Relaxed crystal structures

MoS2 (P-6m2), relaxed in r2SCAN+D4:
{"group": "P-6m2", "cell": {"a": 3.173, "c": 6.827}, "sites": [["Mo", "1a", 0, 0, 0], ["S", "2h", "1/3", "2/3", 0.2276]]}

MoS2 (P63/mmc), relaxed in r2SCAN+D4:
{"group": "P6_3/mmc", "cell": {"a": 3.173, "c": 13.6}, "sites": [["Mo", "2c", "1/3", "2/3", 0.25], ["S", "4e", 0, 0, 0.1357]]}

WMoS4 (Pmm2), relaxed in r2SCAN+D4:
{"group": "Pmm2", "cell": {"a": 3.173, "b": 6.836, "c": 5.496}, "sites": [["Mo", "1a", 0, 0, 0], ["W", "1c", 0.5, 0, 0.5023], ["S", "2g", 0, 0.2276, 0.3349], ["S", "2h", 0.5, 0.2279, 0.8339]]}

WS2 (R-3m), relaxed in r2SCAN+D4:
{"group": "R-3m", "cell": {"a": 3.171, "c": 39.283}, "sites": [["W", "6c", 0, 0, 0.2465], ["S", "6c", 0, 0, 0.0471], ["S", "6c", 0, 0, 0.1265]]}

MoS2 (P31m), relaxed in r2SCAN+D4:
{"group": "P31m", "cell": {"a": 5.617, "c": 6.094}, "sites": [["Mo", "3c", 0.3849, 0, 0], ["S", "1a", 0, 0, 0.1953], ["S", "2b", "1/3", "2/3", 0.2662], ["S", "3c", 0.6823, 0, 0.7453]]}

WMoS4 (P-6m2), relaxed in r2SCAN+D4:
{"group": "P-6m2", "cell": {"a": 3.172, "c": 13.674}, "sites": [["W", "1a", 0, 0, 0], ["Mo", "1b", 0, 0, 0.5], ["S", "2h", "1/3", "2/3", 0.1141], ["S", "2h", "1/3", "2/3", 0.3863]]}
